Relaxed point defects in Ag2GeS3 (Cmc21)

Each is one defect in a periodic cell, named by the atoms that it adds and removes. Nearby atoms may have rearranged, and its site needn't be the most stable one. Unless it was free, the lattice is the bulk crystal's, which may come from another functional.

Zn in place of one Ge atom (Ag16Ge7S24Zn, charge -2), relaxed in r2SCAN:
48
Lattice="0 7.0404 -6.4509 0 7.0404 6.4509 11.814 0 0" pbc="T T T"
S 5.899 8.026 -4.292
S 4.06 4.864 -3.955
S 1.937 8.38 -3.954
S 9.882 8.394 -3.962
S 7.758 4.864 -3.949
Zn 0.005 9.393 -3.451
Ge 5.908 5.893 -3.435
Ag 1.812 6.039 -3.264
Ag 9.996 6.057 -3.254
Ag 4.013 9.512 -3.235
Ag 7.796 9.505 -3.244
S 11.807 2.558 -1.05
S 5.911 6.031 -1.072
S 0.01 9.555 -1.005
S 1.857 5.689 -0.76
S 4.049 2.137 -0.71
S 7.758 2.138 -0.721
S 9.96 5.697 -0.749
S 4.053 9.189 -0.703
S 7.76 9.184 -0.714
S 1.816 12.721 -0.735
S 10 12.715 -0.741
Ge 5.906 1.127 -0.175
Ge 5.907 8.174 -0.188
Ge 0.002 11.603 -0.171
Ge 0.001 4.7 -0.12
Ag 4.039 4.563 -0.005
Ag 7.777 4.564 -0.001
Ag 1.795 8.085 0.021
Ag 10.026 8.097 0.011
Ag 4.012 11.624 -0.034
Ag 7.808 11.617 -0.028
Ag 1.755 1.045 0.057
Ag 10.02 1.025 0.052
S 0.006 4.555 2.104
S 5.899 8.046 2.163
S 11.804 11.578 2.183
S 4.06 4.89 2.52
S 7.754 4.884 2.525
S 1.843 8.416 2.548
S 9.969 8.413 2.538
Ge 5.908 5.915 3.045
Ge 11.811 9.47 3.082
Ag 1.791 5.97 3.197
Ag 10.028 5.963 3.187
Ag 4.064 9.516 3.24
Ag 7.746 9.51 3.227
S 5.915 6.029 5.403

Zn in place of one Ge atom (Ag16Ge7S24Zn), loosely relaxed in r2SCAN:
48
Lattice="0 7.0404 -6.4509 0 7.0404 6.4509 11.814 0 0" pbc="T T T"
S 5.878 8.029 -4.272
S 1.095 8.081 -4.157
S 10.754 8.065 -4.16
S 4.088 4.861 -3.98
S 7.729 4.866 -3.979
Ge 5.906 5.901 -3.394
Ag 1.933 5.928 -3.254
Ag 9.891 5.919 -3.253
Zn 11.796 9.892 -3.179
Ag 4.403 9.729 -3.02
Ag 7.358 9.718 -3.036
S 0.002 2.57 -1.061
S 5.915 6.015 -1.05
S 11.809 9.579 -0.94
S 1.863 5.71 -0.767
S 9.951 5.717 -0.761
S 4.067 2.17 -0.695
S 7.746 2.17 -0.68
S 4.022 9.136 -0.662
S 7.783 9.143 -0.679
S 1.84 12.69 -0.707
S 9.969 12.695 -0.695
Ge 5.904 1.125 -0.162
Ge -0.001 4.713 -0.179
Ge 5.908 8.134 -0.161
Ag 1.911 1.068 -0.078
Ag 9.908 1.073 -0.068
Ag 4.048 11.594 -0.056
Ag 7.753 11.602 -0.053
Ge 11.812 11.648 -0.113
Ag 4.02 4.588 -0.048
Ag 7.803 4.592 -0.029
Ag 1.752 8.056 0.059
Ag 10.043 8.064 0.058
S 11.807 4.747 2.084
S 5.911 8.065 2.182
S 0.005 11.563 2.21
S 4.05 4.922 2.47
S 7.772 4.919 2.49
S 9.954 8.431 2.547
S 1.852 8.418 2.551
Ge 5.91 5.942 3.032
Ge 11.812 9.456 3.075
Ag 4.049 9.521 3.241
Ag 1.845 6.011 3.261
Ag 9.976 6.027 3.276
Ag 7.762 9.533 3.264
S 5.905 6.043 5.376

Zn in place of one Ge atom (Ag16Ge7S24Zn, charge +2), loosely relaxed in r2SCAN:
48
Lattice="0 7.0404 -6.4509 0 7.0404 6.4509 11.814 0 0" pbc="T T T"
S 1.038 7.989 -4.266
S 5.825 8.036 -4.264
S 10.761 7.988 -4.292
S 4.08 4.86 -3.983
S 7.704 4.871 -4.001
Ge 5.891 5.918 -3.369
Ag 1.936 5.897 -3.263
Ag 9.84 5.927 -3.271
Zn 11.811 9.889 -3.25
Ag 7.387 9.675 -3.108
Ag 4.348 9.764 -3.019
S 0.027 2.574 -1.021
S 5.932 6.013 -1.034
S 11.794 9.538 -1
S 1.859 5.747 -0.801
S 9.962 5.743 -0.808
S 4.063 2.206 -0.699
S 4.021 9.13 -0.685
S 7.789 9.159 -0.735
S 1.874 12.639 -0.67
S 9.965 12.639 -0.675
S 7.756 2.209 -0.623
Ag 9.873 0.995 -0.196
Ge 0.004 4.733 -0.193
Ge 5.918 8.144 -0.172
Ag 1.991 0.994 -0.134
Ge 5.897 1.139 -0.138
Ge 0.013 11.589 -0.089
Ag 7.716 11.574 -0.053
Ag 3.977 4.627 -0.016
Ag 7.859 4.633 0.043
Ag 4.138 11.565 -0.031
Ag 1.763 8.081 0.103
Ag 9.988 8.079 0.112
S 11.809 4.768 2.076
S 5.946 8.082 2.167
S 11.802 11.507 2.218
S 7.787 4.935 2.533
S 4.035 4.959 2.478
S 1.875 8.428 2.567
S 9.917 8.45 2.579
Ge 5.911 5.969 3.034
Ge 0 9.421 3.114
Ag 1.817 6.058 3.345
Ag 4.109 9.532 3.252
Ag 7.722 9.59 3.345
Ag 10.007 6.094 3.357
S 5.912 6.08 5.383

Zn in place of one Ge atom (Ag16Ge7S24Zn, charge +4), relaxed in r2SCAN:
48
Lattice="0 7.0404 -6.4509 0 7.0404 6.4509 11.814 0 0" pbc="T T T"
S 5.892 8.055 -4.268
S 9.873 8.405 -4.078
S 4.064 4.833 -3.975
S 7.773 4.865 -3.985
S 1.936 8.382 -4.01
Zn 0.01 9.521 -3.543
Ge 5.912 5.919 -3.411
Ag 1.969 6.085 -3.24
Ag 9.856 6.15 -3.224
Ag 3.958 9.516 -3.168
Ag 7.818 9.495 -3.197
S 0.02 2.517 -1.077
S 5.92 5.986 -1.054
S 11.811 9.51 -1.094
S 1.9 5.715 -0.833
S 9.943 5.726 -0.827
S 1.872 12.683 -0.795
S 9.976 12.706 -0.773
S 4.021 2.146 -0.725
S 7.754 2.174 -0.719
S 4.037 9.165 -0.726
S 7.782 9.181 -0.742
Ge 5.896 1.086 -0.162
Ge 0.007 4.678 -0.238
Ge 5.916 8.127 -0.183
Ge 0.01 11.576 -0.225
Ag 9.876 0.975 0.003
Ag 4.038 4.557 0.041
Ag 1.796 8.057 0.029
Ag 9.997 8.088 0.044
Ag 4.023 11.55 0.014
Ag 7.836 11.572 0.002
Ag 1.947 0.908 0.087
Ag 7.839 4.582 0.064
S 11.809 4.639 2.026
S 11.809 11.626 2.136
S 5.902 8.047 2.179
S 4.025 4.861 2.5
S 7.804 4.873 2.525
S 1.836 8.411 2.466
S 9.928 8.446 2.473
Ge 11.802 9.509 3.022
Ge 5.909 5.907 3.051
Ag 1.803 6.012 3.218
Ag 10.02 6.065 3.239
Ag 3.989 9.495 3.266
Ag 7.742 9.545 3.282
S 5.912 5.995 5.408

Zn in place of one Ge atom (Ag16Ge7S24Zn, charge -1, atomic moments summing to 0.8 μB), relaxed in r2SCAN:
48
Lattice="0 7.0404 -6.4509 0 7.0404 6.4509 11.814 0 0" pbc="T T T"
S 5.896 8.026 -4.302
S 4.068 4.857 -3.969
S 7.753 4.853 -3.971
S 1.922 8.377 -3.972
S 9.863 8.377 -3.941
Zn 11.802 9.405 -3.452
Ge 5.915 5.899 -3.439
Ag 1.855 6.037 -3.261
Ag 9.982 6.029 -3.248
Ag 3.995 9.514 -3.216
Ag 7.766 9.504 -3.215
S 11.801 2.548 -1.053
S 5.922 6.025 -1.081
S 0.032 9.567 -1.02
S 1.87 5.691 -0.779
S 9.971 5.705 -0.758
S 10.009 12.717 -0.77
S 4.056 2.142 -0.714
S 7.774 2.136 -0.717
S 4.061 9.173 -0.707
S 7.78 9.182 -0.706
S 1.839 12.724 -0.748
Ge 5.914 1.117 -0.188
Ge 5.924 8.162 -0.192
Ge 0.014 11.614 -0.185
Ge 0.011 4.693 -0.139
Ag 4.055 4.566 -0.003
Ag 7.78 4.566 -0.007
Ag 1.782 8.07 0.03
Ag 10.06 8.105 0.001
Ag 4.024 11.596 -0.034
Ag 7.818 11.618 -0.042
Ag 1.767 1.022 0.054
Ag 9.996 0.992 0.091
S 0.019 4.546 2.087
S 5.91 8.028 2.158
S 0.004 11.58 2.17
S 4.054 4.876 2.51
S 7.772 4.869 2.511
S 1.846 8.42 2.535
S 9.972 8.415 2.516
Ge 5.916 5.898 3.034
Ge 11.812 9.468 3.075
Ag 1.794 5.981 3.198
Ag 10.049 5.975 3.166
Ag 4.068 9.508 3.242
Ag 7.755 9.504 3.241
S 5.917 6.022 5.388

Zn in place of one Ge atom (Ag16Ge7S24Zn, charge +1, atomic moments summing to 0.8 μB), loosely relaxed in r2SCAN:
48
Lattice="0 7.0404 -6.4509 0 7.0404 6.4509 11.814 0 0" pbc="T T T"
S 5.845 8.048 -4.252
S 1.049 8.016 -4.236
S 10.765 8.011 -4.241
S 4.089 4.871 -3.97
S 7.714 4.877 -3.977
Ge 5.9 5.922 -3.374
Ag 1.933 5.911 -3.254
Ag 9.87 5.916 -3.249
Zn 0.003 9.894 -3.247
Ag 7.345 9.733 -3.046
Ag 4.402 9.792 -2.989
S 0.007 2.572 -1.031
S 5.924 6.026 -1.033
S 11.809 9.565 -1.002
S 1.865 5.728 -0.781
S 9.95 5.734 -0.775
S 4.072 2.2 -0.694
S 4.023 9.139 -0.656
S 7.784 9.16 -0.691
S 1.862 12.665 -0.668
S 9.966 12.662 -0.672
S 7.743 2.198 -0.641
Ge 0.001 4.737 -0.189
Ge 5.915 8.146 -0.152
Ag 1.949 1.026 -0.14
Ag 9.885 1.013 -0.15
Ge 5.898 1.136 -0.133
Ge 0.009 11.613 -0.103
Ag 4.01 4.62 -0.024
Ag 7.818 4.623 0.015
Ag 4.112 11.582 -0.029
Ag 7.718 11.594 -0.035
Ag 1.752 8.072 0.07
Ag 10.026 8.083 0.066
S 11.805 4.772 2.079
S 5.93 8.092 2.188
S 11.81 11.544 2.211
S 7.781 4.944 2.519
S 4.043 4.963 2.48
S 1.858 8.427 2.556
S 9.944 8.449 2.553
Ge 5.912 5.974 3.038
Ge 0 9.446 3.09
Ag 4.066 9.531 3.24
Ag 1.828 6.045 3.316
Ag 9.989 6.077 3.32
Ag 7.756 9.564 3.309
S 5.91 6.071 5.384

Zn in place of one Ge atom (Ag16Ge7S24Zn, charge +3, atomic moments summing to 0.8 μB), loosely relaxed in r2SCAN:
48
Lattice="0 7.0404 -6.4509 0 7.0404 6.4509 11.814 0 0" pbc="T T T"
S 10.775 7.957 -4.264
S 5.812 8.057 -4.276
S 1.026 7.972 -4.235
S 4.081 4.873 -4.001
S 7.709 4.902 -4.032
Ge 5.891 5.942 -3.378
Ag 1.955 5.888 -3.219
Ag 9.835 5.903 -3.232
Zn 0.006 9.897 -3.203
Ag 7.381 9.718 -3.139
Ag 4.354 9.801 -3.028
S 0.018 2.576 -0.997
S 5.927 6.026 -1.045
S 11.795 9.527 -0.966
S 1.869 5.761 -0.778
S 9.961 5.753 -0.786
S 7.794 9.163 -0.776
S 4.049 2.218 -0.699
S 4.019 9.143 -0.707
S 1.88 12.632 -0.681
S 9.958 12.621 -0.684
S 7.774 2.206 -0.647
Ag 9.888 0.97 -0.178
Ge 5.898 1.157 -0.15
Ge 0.005 4.734 -0.172
Ge 5.919 8.162 -0.183
Ag 1.965 0.978 -0.133
Ge 0.015 11.59 -0.089
Ag 7.694 11.554 -0.062
Ag 4.004 4.627 0.002
Ag 7.831 4.616 0.044
Ag 4.145 11.564 -0.031
Ag 1.793 8.082 0.126
Ag 9.966 8.084 0.122
S 11.805 4.757 2.091
S 5.942 8.124 2.154
S 11.807 11.518 2.221
S 4.031 4.992 2.474
S 7.783 4.977 2.515
S 1.872 8.433 2.579
S 9.92 8.455 2.578
Ge 5.91 6.016 3.025
Ge 11.812 9.43 3.123
Ag 1.832 6.061 3.339
Ag 4.086 9.558 3.262
Ag 7.752 9.626 3.329
Ag 9.994 6.101 3.358
S 5.909 6.098 5.372
